Relaxed point defects in InAlP2 (P-4m2)

Each is one defect in a periodic cell, named by the atoms that it adds and removes. Nearby atoms may have rearranged, and its site needn't be the most stable one. Unless it was free, the lattice is the bulk crystal's, which may come from another functional.

Mg in place of one In atom (Al12In11MgP24, charge -1), relaxed in r2SCAN:
48
Lattice="-4.0164 -8.0328 -5.6932 4.0164 -8.0328 5.6932 -8.0328 4.0164 5.6932" pbc="T T T"
Al -2.037 -10.054 -2.852
Al -5.997 -6.015 -2.861
Al -2.036 -6.012 -2.854
P -1.997 -12.063 -1.556
P -6.027 -8.03 -1.558
P -2.006 -8.031 -1.559
P -2.004 -4.008 -1.55
P -6.033 -4.013 -1.55
In 0.005 -12.091 0.019
In -8.033 -8.028 -0.004
In -4.015 -8.031 -0.009
In -0.004 -8.033 0.001
In -8.074 -4.013 -0.028
In -4.016 -4.003 -0.004
In 0.002 -3.974 0.019
Mg 0.002 -0.002 0.002
P 0.002 -14.091 1.545
P -4.013 -10.04 1.542
P 0.004 -10.05 1.54
P -8.046 -6.016 1.55
P -4.02 -6.021 1.549
P -0.002 -6.015 1.539
P 0.001 -1.975 1.549
P -8.043 -2.012 1.55
P -4.011 -1.998 1.555
Al -6.021 -10.071 2.847
Al -2.002 -10.044 2.839
Al -6.035 -6.031 2.841
Al -2.004 -6.029 2.842
Al -6.028 -2.002 2.839
Al -1.98 -2.014 2.837
Al 2.004 -10.019 2.856
Al 1.999 -6.054 2.854
P -6.064 -12.051 4.136
P -6.026 -8.043 4.129
P -2.002 -8.036 4.136
P 2.049 -8.037 4.139
P -6.027 -4.017 4.133
P -2.009 -4.023 4.14
P -6.027 0.006 4.133
In -4.015 -8.037 5.688
In 0.044 -8.033 5.663
In -4.016 -4.019 5.695
In 0.012 -4.027 5.69
P -4.017 -6.029 7.24
P 0.011 -6.035 7.239
P -4.022 -2.005 7.239
Al -1.996 -6 8.54

Mg in place of one In atom (Al12In11MgP24, charge +1), relaxed in r2SCAN:
48
Lattice="-4.0164 -8.0328 -5.6932 4.0164 -8.0328 5.6932 -8.0328 4.0164 5.6932" pbc="T T T"
P -4.02 -6.83 -3.951
P -4.047 -9.222 -3.93
Al -2.016 -9.87 -2.771
Al -6.043 -6.149 -2.78
P -2.096 -12.021 -1.64
P -5.984 -4.068 -1.586
P -2.098 -4.053 -1.648
P -1.935 -8.008 -1.351
P -6.134 -8.007 -1.347
In -4.018 -12.055 0.024
In -8.01 -4.039 -0.036
In -4.031 -4.009 0.031
In -8.126 -8.002 0.15
In -4.03 -8.007 0.059
P -0.003 -10.139 1.549
P -3.992 -10.042 1.541
P -8.023 -2.037 1.544
P -8.07 -5.966 1.619
P -4.037 -5.999 1.591
P -0.026 -5.936 1.564
P -4.003 -1.988 1.561
Al -5.99 -10.082 2.81
Al -6.018 -2.017 2.842
Al -2.018 -10.074 2.852
Al -6.042 -6.001 2.873
Al -2.039 -5.996 2.872
Al -10.005 -2.159 2.875
Al -2.051 -1.859 2.941
P -5.928 -12.071 4.047
P 1.905 -8.063 3.997
P -5.978 -8.071 4.111
P -2.007 -8.044 4.114
P -1.968 -3.957 4.112
P -5.982 0.032 4.118
P -6.005 -4.001 4.173
In -8.065 -7.879 5.445
In -8.074 -0.184 5.438
In -3.987 -8.056 5.7
In 0.014 -8.06 5.651
In -3.971 -3.994 5.677
In -7.946 -4.016 5.789
P 0.06 -6.067 7.199
P -3.973 -6.03 7.206
P -4.022 -2.024 7.274
Al -5.998 -6.048 8.463
Al -1.944 -6.008 8.474
Al -6.038 -2.019 8.505
Mg -4.028 -4.037 10.903

Mg in place of one In atom (Al12In11MgP24, atomic moments summing to 0.5 μB), relaxed in r2SCAN:
48
Lattice="-4.0164 -8.0328 -5.6932 4.0164 -8.0328 5.6932 -8.0328 4.0164 5.6932" pbc="T T T"
Al -6.03 -6.021 -2.839
P -2.008 -12.062 -1.559
P -2.016 -3.994 -1.55
P -6.031 -8.026 -1.54
P -2.006 -8.022 -1.543
P -6.031 -4.01 -1.549
In -8.041 -8.023 0.006
In -4.018 -8.026 0.001
In -8.07 -4.008 -0.023
In -4.025 -4.001 0.001
P 0.002 -10.055 1.547
P -4.013 -10.041 1.537
P -4.021 -6.013 1.549
P 0.001 -5.998 1.548
P -8.035 -2.005 1.549
P 0.001 -14.082 1.588
P -8.035 -6.01 1.552
P -4.018 -1.992 1.552
P 0.001 -1.971 1.593
Al -6.016 -10.068 2.843
Al -2.014 -10.046 2.839
Al -6.031 -6.024 2.844
Al -2.014 -6.021 2.841
Al -6.03 -1.998 2.841
Al -10.032 -6.017 2.855
Al -10.034 -1.996 2.852
Al -2.015 -2 2.857
P -6.052 -12.047 4.136
P -6.015 -8.042 4.125
P -2.002 -8.034 4.128
P 2.032 -8.031 4.135
P -6.017 -4.011 4.132
P -2.008 -4.018 4.14
P -6.021 0.016 4.129
In -8.024 -8.077 5.668
In -4.01 -8.031 5.688
In 0.03 -8.032 5.659
In -8.023 -4.011 5.678
In -4.015 -4.015 5.697
In 0.005 -4.023 5.69
In -8.03 0.058 5.671
P -4.01 -6.025 7.238
P 0.008 -6.034 7.233
P -4.013 -2 7.237
Al -6.017 -5.999 8.534
Al -1.996 -5.993 8.535
Al -6.017 -2.032 8.534
Mg -4.016 -4.009 11.338
